Relaxed crystal structures

GeSe2 (I-42d), relaxed in HSE06+D3:
{"group": "I-42d", "cell": {"a": 5.593, "c": 9.798}, "sites": [["Ge", "4a", 0, 0, 0], ["Se", "8d", 0.2585, 0.25, 0.125]]}

SnTe2 (I-42d), relaxed in HSE06+D3:
{"group": "I-42d", "cell": {"a": 5.975, "c": 11.69}, "sites": [["Sn", "4a", 0, 0, 0], ["Te", "8d", 0.2972, 0.25, 0.125]]}

SnTe2 (I-42d), relaxed in r2SCAN:
{"group": "I-42d", "cell": {"a": 6.445, "c": 11.57}, "sites": [["Sn", "4a", 0, 0, 0], ["Te", "8d", 0.2689, 0.25, 0.125]]}

GeTe2 (I-42d), relaxed in HSE06+D3:
{"group": "I-42d", "cell": {"a": 5.805, "c": 11.021}, "sites": [["Ge", "4a", 0, 0, 0], ["Te", "8d", 0.2798, 0.25, 0.125]]}

ZnCl2 (I-42d), relaxed in HSE06+D3:
{"group": "I-42d", "cell": {"a": 5.283, "c": 10.38}, "sites": [["Zn", "4a", 0, 0, 0], ["Cl", "8d", 0.2503, 0.25, 0.125]]}

SiSe2 (I-42d), relaxed in HSE06+D3:
{"group": "I-42d", "cell": {"a": 5.612, "c": 9.224}, "sites": [["Si", "4a", 0, 0, 0], ["Se", "8d", 0.2432, 0.25, 0.125]]}

SiTe2 (I-42d), relaxed in HSE06+D3:
{"group": "I-42d", "cell": {"a": 6.045, "c": 10.059}, "sites": [["Si", "4a", 0, 0, 0], ["Te", "8d", 0.2554, 0.25, 0.125]]}
